Relaxed structures from a DFT study of Mo on Rh's site at the 1/2⟨110⟩ 60° dislocation in Rh (Fm-3m)

They can include metastable forms and reference structures, such as a clean host or a free molecule. Learned potentials proposed many of the starting structures, and made any amorphous part.

The defect in the dipole's cell (MoRh629), relaxed in PBEsol with the first 426 atoms held:
630
Lattice="40.6923 0 -0.6684 1.2043 26.2167 0.6924 0 0 8.0214" pbc="T T T"
Rh 39.639 9.877 -0.299
Rh 38.204 7.618 -0.202
Rh 35.098 9.699 -0.171
Rh 36.579 11.949 -0.233
Rh 36.815 5.379 -0.078
Rh 24.398 7.395 -0.107
Rh 29.011 7.377 -0.102
Rh 19.806 7.525 -0.113
Rh 33.62 7.463 -0.122
Rh 25.966 9.565 -0.075
Rh 30.534 9.587 -0.102
Rh 21.406 9.667 -0.066
Rh 27.502 11.751 -0.056
Rh 32.038 11.811 -0.119
Rh 38.6 1.124 0.007
Rh 40.088 3.338 0.003
Rh 22.964 11.813 -0.026
Rh 2.021 7.829 0.24
Rh 0.868 5.543 0.703
Rh 2.701 1.299 0.774
Rh 40.088 20.876 0.786
Rh 41.566 23.092 0.764
Rh 7.524 1.367 0.937
Rh 4.237 3.482 0.891
Rh 40.325 14.306 0.942
Rh 17.13 1.117 1.041
Rh 12.33 1.321 1.006
Rh 9.119 3.534 1.036
Rh 40.47 7.722 1.049
Rh 38.845 12.043 1.031
Rh 18.78 3.206 1.115
Rh 13.991 3.427 1.091
Rh 5.761 5.64 1.101
Rh 37.373 9.78 1.11
Rh 20.435 5.313 1.179
Rh 34.471 5.305 1.249
Rh 15.682 5.508 1.171
Rh 10.679 5.668 1.161
Rh 22.096 7.448 1.227
Rh 26.704 7.371 1.234
Rh 31.317 7.41 1.23
Rh 35.918 7.533 1.186
Rh 17.535 7.624 1.223
Rh 13.092 7.872 1.235
Rh 32.817 9.634 1.207
Rh 34.31 11.87 1.167
Rh 37.709 3.246 1.306
Rh 39.172 5.462 1.281
Rh 8.712 7.89 1.279
Rh 23.683 9.601 1.267
Rh 28.251 9.561 1.252
Rh 19.139 9.757 1.275
Rh 14.644 9.988 1.295
Rh 10.167 10.113 1.344
Rh 25.233 11.763 1.299
Rh 29.769 11.771 1.255
Rh 20.701 11.896 1.32
Rh 16.198 12.118 1.341
Rh 4.257 7.856 1.431
Rh 5.706 10.07 1.444
Rh 7.198 12.293 1.428
Rh 11.697 12.292 1.371
Rh 22.263 14.033 1.359
Rh 17.765 14.255 1.383
Rh 13.247 14.443 1.402
Rh 8.709 14.504 1.432
Rh 19.325 16.389 1.43
Rh 14.805 16.59 1.442
Rh 2.382 25.305 1.436
Rh 2.685 12.212 1.54
Rh 4.172 14.444 1.496
Rh 1.112 16.556 1.548
Rh 5.676 16.668 1.478
Rh 10.244 16.691 1.451
Rh 16.405 18.732 1.489
Rh 2.59 18.792 1.498
Rh 7.199 18.879 1.478
Rh 11.812 18.861 1.483
Rh 18.137 20.854 1.539
Rh 4.077 21.012 1.474
Rh 13.427 21.012 1.526
Rh 8.749 21.069 1.501
Rh 5.6 23.218 1.488
Rh 7.151 25.407 1.544
Rh 1.209 9.975 1.613
Rh 15.054 23.141 1.586
Rh 10.326 23.24 1.551
Rh 11.919 25.398 1.622
Rh 16.687 25.248 1.658
Rh 0.304 1.219 2.051
Rh 1.797 3.434 2.077
Rh 40.692 25.222 2.07
Rh 5.11 1.342 2.204
Rh 40.986 18.722 2.196
Rh 9.931 1.367 2.315
Rh 6.673 3.512 2.323
Rh 3.327 5.594 2.303
Rh 41.111 12.137 2.288
Rh 39.531 16.474 2.272
Rh 14.732 1.227 2.363
Rh 16.392 3.313 2.441
Rh 11.568 3.517 2.406
Rh 39.639 9.877 2.374
Rh 36.579 11.949 2.441
Rh 38.059 14.212 2.351
Rh 18.073 5.403 2.511
Rh 13.223 5.612 2.504
Rh 8.193 5.663 2.482
Rh 38.204 7.618 2.472
Rh 35.098 9.699 2.502
Rh 36.815 5.379 2.596
Rh 24.398 7.395 2.567
Rh 29.011 7.377 2.572
Rh 19.806 7.525 2.561
Rh 33.62 7.463 2.552
Rh 15.296 7.746 2.563
Rh 10.905 7.923 2.589
Rh 25.966 9.565 2.599
Rh 30.534 9.587 2.572
Rh 21.406 9.667 2.608
Rh 16.886 9.868 2.619
Rh 22.964 11.813 2.648
Rh 27.502 11.751 2.618
Rh 32.038 11.811 2.554
Rh 38.6 1.124 2.681
Rh 40.088 3.338 2.677
Rh 6.492 7.859 2.666
Rh 7.936 10.096 2.723
Rh 12.404 10.082 2.652
Rh 18.446 12.002 2.666
Rh 13.949 12.223 2.691
Rh 9.446 12.31 2.731
Rh 20.013 14.139 2.709
Rh 15.511 14.36 2.73
Rh 4.946 12.263 2.812
Rh 6.442 14.485 2.795
Rh 10.978 14.492 2.751
Rh 17.072 16.499 2.775
Rh 3.393 16.621 2.843
Rh 7.96 16.694 2.798
Rh 12.528 16.655 2.783
Rh 18.676 18.633 2.826
Rh 4.893 18.845 2.82
Rh 14.114 18.809 2.823
Rh 9.506 18.885 2.816
Rh 1.739 20.95 2.801
Rh 6.413 21.054 2.822
Rh 3.238 23.165 2.794
Rh 4.764 25.371 2.82
Rh 2.021 7.829 2.913
Rh 3.464 10.04 2.855
Rh 1.901 14.385 2.884
Rh 15.775 20.943 2.871
Rh 11.086 21.055 2.852
Rh 17.43 23.051 2.935
Rh 7.963 23.243 2.859
Rh 12.687 23.206 2.908
Rh 9.538 25.418 2.928
Rh 19.08 25.14 3.009
Rh 14.3 25.339 2.979
Rh 2.701 1.299 3.447
Rh 0.868 5.543 3.376
Rh 41.566 23.092 3.438
Rh 40.088 20.876 3.459
Rh 7.524 1.367 3.611
Rh 4.237 3.482 3.565
Rh 40.325 14.306 3.616
Rh 17.13 1.117 3.714
Rh 12.33 1.321 3.679
Rh 9.119 3.534 3.71
Rh 40.47 7.722 3.722
Rh 38.845 12.043 3.705
Rh 18.78 3.206 3.788
Rh 13.991 3.427 3.765
Rh 15.682 5.508 3.845
Rh 5.761 5.64 3.775
Rh 10.679 5.668 3.835
Rh 37.373 9.78 3.784
Rh 34.31 11.87 3.84
Rh 20.435 5.313 3.852
Rh 34.471 5.305 3.923
Rh 22.096 7.448 3.901
Rh 26.704 7.371 3.908
Rh 31.317 7.41 3.904
Rh 35.918 7.533 3.86
Rh 17.535 7.624 3.897
Rh 13.092 7.872 3.909
Rh 23.683 9.601 3.941
Rh 28.251 9.561 3.926
Rh 32.817 9.634 3.881
Rh 19.139 9.757 3.949
Rh 29.769 11.771 3.929
Rh 37.709 3.246 3.98
Rh 39.172 5.462 3.955
Rh 8.712 7.89 3.953
Rh 14.644 9.988 3.969
Rh 10.167 10.113 4.018
Rh 25.233 11.763 3.972
Rh 20.7 11.896 3.994
Rh 16.198 12.118 4.015
Rh 11.697 12.292 4.044
Rh 22.263 14.033 4.033
Rh 4.257 7.856 4.105
Rh 5.706 10.07 4.117
Rh 7.198 12.293 4.102
Rh 17.765 14.255 4.057
Rh 13.247 14.443 4.076
Rh 8.709 14.504 4.106
Rh 19.325 16.389 4.104
Rh 14.805 16.59 4.116
Rh 10.244 16.691 4.125
Rh 4.077 21.012 4.148
Rh 2.382 25.305 4.11
Rh 2.685 12.212 4.213
Rh 4.172 14.444 4.17
Rh 1.112 16.556 4.222
Rh 5.676 16.668 4.152
Rh 16.405 18.732 4.162
Rh 2.59 18.792 4.172
Rh 7.199 18.879 4.152
Rh 11.812 18.861 4.156
Rh 18.137 20.854 4.213
Rh 13.427 21.012 4.2
Rh 8.749 21.069 4.175
Rh 5.6 23.218 4.161
Rh 10.326 23.24 4.225
Rh 7.151 25.407 4.217
Rh 1.209 9.975 4.286
Rh 15.054 23.141 4.26
Rh 16.687 25.248 4.332
Rh 11.919 25.398 4.295
Rh 0.304 1.219 4.725
Rh 40.692 25.222 4.744
Rh 1.797 3.434 4.751
Rh 5.11 1.342 4.877
Rh 39.531 16.474 4.946
Rh 40.986 18.722 4.87
Rh 14.732 1.227 5.036
Rh 9.931 1.367 4.989
Rh 6.672 3.512 4.996
Rh 3.327 5.594 4.977
Rh 39.639 9.877 5.048
Rh 41.111 12.137 4.962
Rh 38.059 14.212 5.025
Rh 16.392 3.313 5.115
Rh 11.568 3.517 5.079
Rh 38.204 7.618 5.146
Rh 36.579 11.949 5.114
Rh 18.073 5.403 5.184
Rh 13.223 5.612 5.177
Rh 8.193 5.663 5.156
Rh 24.398 7.395 5.241
Rh 29.011 7.377 5.246
Rh 19.806 7.525 5.234
Rh 33.62 7.463 5.226
Rh 15.296 7.746 5.237
Rh 30.534 9.587 5.246
Rh 35.098 9.699 5.176
Rh 32.038 11.811 5.228
Rh 40.088 3.338 5.35
Rh 36.815 5.379 5.27
Rh 6.492 7.859 5.34
Rh 10.905 7.923 5.263
Rh 25.966 9.565 5.272
Rh 21.406 9.667 5.282
Rh 16.886 9.868 5.293
Rh 12.404 10.082 5.325
Rh 22.964 11.813 5.321
Rh 27.502 11.751 5.292
Rh 18.446 12.002 5.34
Rh 38.6 1.124 5.354
Rh 7.936 10.096 5.397
Rh 13.949 12.223 5.365
Rh 9.446 12.31 5.404
Rh 20.013 14.139 5.382
Rh 15.511 14.36 5.403
Rh 10.978 14.492 5.425
Rh 17.072 16.499 5.448
Rh 3.464 10.04 5.529
Rh 4.946 12.263 5.486
Rh 6.442 14.485 5.469
Rh 3.393 16.621 5.517
Rh 7.96 16.694 5.472
Rh 12.528 16.655 5.456
Rh 18.676 18.633 5.5
Rh 4.893 18.845 5.494
Rh 14.114 18.809 5.497
Rh 9.506 18.885 5.49
Rh 1.739 20.95 5.475
Rh 15.775 20.943 5.544
Rh 6.413 21.054 5.496
Rh 11.086 21.055 5.526
Rh 3.238 23.165 5.468
Rh 7.963 23.243 5.533
Rh 4.764 25.371 5.494
Rh 2.021 7.829 5.587
Rh 1.901 14.385 5.557
Rh 17.43 23.051 5.608
Rh 12.687 23.206 5.582
Rh 9.538 25.418 5.602
Rh 19.08 25.14 5.682
Rh 14.3 25.339 5.653
Rh 0.868 5.543 6.05
Rh 2.701 1.299 6.121
Rh 40.088 20.876 6.133
Rh 41.566 23.092 6.112
Rh 4.237 3.482 6.239
Rh 7.524 1.367 6.284
Rh 40.325 14.306 6.29
Rh 17.13 1.117 6.388
Rh 12.33 1.321 6.353
Rh 13.991 3.427 6.438
Rh 9.119 3.534 6.383
Rh 5.761 5.64 6.449
Rh 40.47 7.722 6.396
Rh 38.845 12.043 6.378
Rh 18.78 3.206 6.462
Rh 20.435 5.313 6.526
Rh 15.682 5.508 6.518
Rh 10.679 5.668 6.509
Rh 35.918 7.533 6.533
Rh 37.373 9.78 6.457
Rh 34.31 11.87 6.514
Rh 34.471 5.305 6.596
Rh 39.172 5.462 6.629
Rh 22.096 7.448 6.574
Rh 26.704 7.371 6.581
Rh 31.317 7.41 6.577
Rh 17.535 7.624 6.571
Rh 8.712 7.89 6.627
Rh 13.092 7.872 6.583
Rh 23.683 9.601 6.614
Rh 28.251 9.561 6.599
Rh 32.817 9.634 6.554
Rh 19.139 9.757 6.622
Rh 14.644 9.988 6.643
Rh 25.233 11.763 6.646
Rh 29.769 11.771 6.602
Rh 37.709 3.246 6.654
Rh 10.167 10.113 6.691
Rh 20.701 11.896 6.667
Rh 16.198 12.118 6.689
Rh 11.697 12.292 6.718
Rh 22.263 14.033 6.706
Rh 17.765 14.255 6.731
Rh 4.257 7.856 6.778
Rh 5.706 10.071 6.791
Rh 7.198 12.293 6.775
Rh 4.172 14.444 6.843
Rh 13.247 14.443 6.75
Rh 8.709 14.504 6.78
Rh 19.325 16.389 6.778
Rh 14.805 16.59 6.79
Rh 5.676 16.668 6.826
Rh 10.244 16.691 6.799
Rh 16.405 18.732 6.836
Rh 2.59 18.792 6.846
Rh 7.199 18.879 6.826
Rh 11.812 18.861 6.83
Rh 4.077 21.012 6.821
Rh 8.749 21.069 6.848
Rh 5.6 23.218 6.835
Rh 2.382 25.305 6.784
Rh 2.685 12.212 6.887
Rh 1.112 16.556 6.895
Rh 18.137 20.854 6.886
Rh 13.427 21.012 6.874
Rh 15.054 23.141 6.934
Rh 10.326 23.24 6.898
Rh 7.151 25.407 6.891
Rh 1.209 9.975 6.96
Rh 16.687 25.248 7.006
Rh 11.919 25.398 6.969
Rh 0.304 1.219 7.398
Rh 1.797 3.434 7.424
Rh 40.692 25.222 7.417
Rh 40.986 18.722 7.544
Rh 5.11 1.342 7.551
Rh 41.111 12.137 7.635
Rh 39.531 16.474 7.62
Rh 14.732 1.227 7.71
Rh 9.931 1.367 7.662
Rh 6.672 3.512 7.67
Rh 3.327 5.594 7.651
Rh 38.059 14.212 7.698
Rh 16.392 3.313 7.788
Rh 11.568 3.517 7.753
Rh 8.193 5.663 7.829
Rh 18.073 5.403 7.858
Rh 13.223 5.612 7.851
Rh 15.296 7.746 7.911
Rh 10.905 7.924 7.936
Rh 6.492 7.859 8.014
Rh 16.886 9.868 7.967
Rh 12.404 10.082 7.999
Rh 18.446 12.002 8.014
Rh 13.949 12.223 8.038
Rh 7.936 10.096 8.07
Rh 9.446 12.31 8.078
Rh 20.013 14.139 8.057
Rh 15.511 14.36 8.078
Rh 6.442 14.485 8.143
Rh 10.978 14.492 8.1
Rh 17.072 16.499 8.123
Rh 7.96 16.694 8.146
Rh 12.528 16.655 8.131
Rh 1.739 20.95 8.149
Rh 3.238 23.165 8.142
Rh 3.464 10.04 8.202
Rh 4.946 12.263 8.16
Rh 1.901 14.385 8.232
Rh 3.393 16.621 8.191
Rh 18.676 18.633 8.174
Rh 4.893 18.845 8.168
Rh 14.114 18.809 8.171
Rh 9.506 18.885 8.164
Rh 15.775 20.943 8.219
Rh 6.413 21.054 8.171
Rh 11.086 21.055 8.2
Rh 7.963 23.243 8.207
Rh 4.764 25.371 8.168
Rh 17.43 23.051 8.283
Rh 12.687 23.206 8.256
Rh 14.3 25.339 8.327
Rh 9.538 25.418 8.276
Rh 19.08 25.14 8.357
Rh 19.522 1.01 -0.283
Rh 29.056 0.849 -0.173
Rh 24.293 0.857 -0.246
Rh 25.883 3.019 -0.178
Rh 21.156 3.116 -0.211
Rh 22.784 5.244 -0.151
Rh 33.527 14.042 -0.162
Rh 33.828 0.948 -0.06
Rh 30.61 3.039 -0.112
Rh 35.337 3.162 -0.057
Rh 27.462 5.189 -0.126
Rh 32.134 5.245 -0.098
Rh 29.015 13.959 -0.052
Rh 24.514 13.963 0.006
Rh 26.045 16.141 0.033
Rh 23.122 18.386 0.14
Rh 27.503 18.353 0.101
Rh 25.523 20.594 0.217
Rh 30.455 20.613 0.285
Rh 27.128 22.718 0.331
Rh 22.218 22.831 0.283
Rh 23.883 24.934 0.368
Rh 28.687 24.887 0.431
Rh 31.944 22.774 0.459
Rh 33.503 24.949 0.601
Rh 35.343 20.713 0.673
Rh 36.816 22.917 0.704
Rh 38.302 25.131 0.7
Rh 38.7 18.636 0.91
Rh 37.264 16.376 1.008
Rh 21.909 0.919 1.069
Rh 26.663 0.854 1.131
Rh 23.521 3.05 1.141
Rh 35.793 14.117 1.095
Rh 34.191 18.429 1.139
Rh 31.443 0.881 1.225
Rh 28.247 3.016 1.188
Rh 25.124 5.201 1.198
Rh 29.798 5.203 1.227
Rh 31.267 13.992 1.239
Rh 32.748 16.215 1.196
Rh 36.212 1.033 1.311
Rh 32.971 3.089 1.255
Rh 26.765 13.944 1.319
Rh 28.275 16.146 1.329
Rh 23.808 16.174 1.398
Rh 29.717 18.389 1.387
Rh 25.309 18.335 1.461
Rh 20.917 18.511 1.486
Rh 22.974 20.642 1.545
Rh 28.009 20.578 1.573
Rh 24.615 22.739 1.648
Rh 19.818 22.944 1.609
Rh 32.879 20.672 1.734
Rh 29.525 22.734 1.682
Rh 26.281 24.883 1.735
Rh 21.477 25.032 1.685
Rh 31.091 24.91 1.84
Rh 34.432 22.818 1.981
Rh 35.908 25.036 1.998
Rh 37.733 20.791 2.1
Rh 39.192 23.008 2.076
Rh 36.435 18.531 2.334
Rh 24.286 0.858 2.427
Rh 19.523 1.01 2.391
Rh 35.003 16.279 2.438
Rh 29.051 0.847 2.501
Rh 25.883 3.019 2.498
Rh 21.156 3.116 2.463
Rh 22.782 5.245 2.523
Rh 27.462 5.189 2.548
Rh 33.526 14.042 2.512
Rh 33.829 0.949 2.612
Rh 30.609 3.037 2.561
Rh 35.337 3.163 2.617
Rh 32.133 5.243 2.575
Rh 29.015 13.961 2.623
Rh 30.507 16.185 2.609
Rh 31.956 18.402 2.617
Rh 24.514 13.964 2.679
Rh 26.044 16.141 2.707
Rh 21.568 16.268 2.755
Rh 23.122 18.384 2.815
Rh 27.501 18.355 2.774
Rh 25.518 20.592 2.888
Rh 20.52 20.747 2.879
Rh 30.451 20.621 2.955
Rh 27.081 22.716 3.016
Rh 22.208 22.831 2.959
Rh 23.876 24.938 3.042
Rh 31.976 22.777 3.142
Rh 28.677 24.884 3.108
Rh 35.347 20.707 3.349
Rh 33.508 24.952 3.274
Rh 36.821 22.917 3.381
Rh 38.304 25.132 3.375
Rh 38.7 18.636 3.584
Rh 21.909 0.918 3.744
Rh 37.265 16.377 3.682
Rh 26.663 0.852 3.788
Rh 23.521 3.05 3.816
Rh 35.793 14.117 3.768
Rh 34.192 18.426 3.811
Rh 31.445 0.883 3.903
Rh 28.247 3.016 3.862
Rh 32.972 3.09 3.928
Rh 25.124 5.201 3.869
Rh 29.798 5.203 3.9
Rh 31.266 13.992 3.912
Rh 32.748 16.215 3.871
Rh 36.212 1.033 3.985
Rh 26.764 13.944 3.994
Rh 28.276 16.152 4.001
Rh 23.808 16.174 4.073
Rh 25.309 18.336 4.137
Rh 29.721 18.395 4.056
Rh 20.917 18.511 4.161
Rh 22.972 20.642 4.219
Rh 28.023 20.591 4.242
Rh 24.614 22.737 4.309
Rh 19.819 22.943 4.282
Rh 32.875 20.665 4.404
Rh 29.544 22.751 4.44
Rh 26.278 24.883 4.405
Rh 21.477 25.031 4.361
Rh 31.099 24.918 4.506
Rh 34.436 22.818 4.642
Rh 39.194 23.008 4.749
Rh 35.908 25.036 4.672
Rh 37.733 20.791 4.776
Rh 36.434 18.532 5.008
Rh 24.293 0.857 5.102
Rh 19.522 1.01 5.065
Rh 21.156 3.116 5.137
Rh 35.004 16.279 5.112
Rh 29.059 0.854 5.176
Rh 25.883 3.019 5.173
Rh 30.61 3.039 5.234
Rh 22.784 5.244 5.197
Rh 27.461 5.188 5.222
Rh 32.134 5.244 5.249
Rh 33.527 14.042 5.184
Rh 33.829 0.948 5.285
Rh 35.338 3.163 5.291
Rh 29.015 13.96 5.297
Rh 30.507 16.185 5.283
Rh 31.963 18.393 5.292
Rh 24.514 13.964 5.353
Rh 26.046 16.143 5.38
Rh 21.568 16.268 5.429
Rh 27.503 18.36 5.445
Rh 23.122 18.385 5.489
Rh 25.528 20.599 5.561
Rh 30.441 20.61 5.618
Rh 20.526 20.748 5.554
Rh 22.215 22.83 5.634
Rh 27.12 22.726 5.691
Rh 23.882 24.934 5.716
Rh 31.941 22.774 5.825
Rh 28.693 24.886 5.794
Rh 33.504 24.95 5.949
Rh 35.341 20.712 6.022
Rh 38.301 25.13 6.049
Rh 36.815 22.916 6.055
Rh 38.7 18.636 6.258
Rh 21.91 0.917 6.417
Rh 35.793 14.118 6.443
Rh 37.265 16.377 6.356
Rh 26.675 0.839 6.469
Rh 28.247 3.013 6.536
Rh 23.522 3.05 6.489
Rh 25.124 5.202 6.544
Rh 32.75 16.208 6.544
Rh 34.193 18.425 6.486
Rh 31.459 0.897 6.577
Rh 32.973 3.091 6.602
Rh 29.798 5.202 6.574
Rh 31.266 13.99 6.586
Rh 36.209 1.032 6.659
Rh 26.765 13.946 6.667
Rh 23.808 16.173 6.746
Rh 28.277 16.157 6.675
Rh 29.722 18.392 6.732
Rh 25.311 18.333 6.808
Rh 20.917 18.51 6.834
Rh 22.996 20.648 6.893
Rh 27.999 20.596 6.919
Rh 24.651 22.742 6.989
Rh 19.817 22.943 6.956
Rh 21.477 25.03 7.034
Rh 32.873 20.658 7.076
Mo 29.532 22.71 7.072
Rh 26.28 24.888 7.082
Rh 31.078 24.905 7.182
Rh 34.402 22.816 7.322
Rh 35.897 25.031 7.346
Rh 37.733 20.792 7.449
Rh 39.195 23.009 7.423
Rh 36.435 18.532 7.682
Rh 35.004 16.28 7.786
Rh 30.507 16.183 7.955
Rh 31.957 18.396 7.967
Rh 21.568 16.268 8.102
Rh 20.527 20.748 8.225
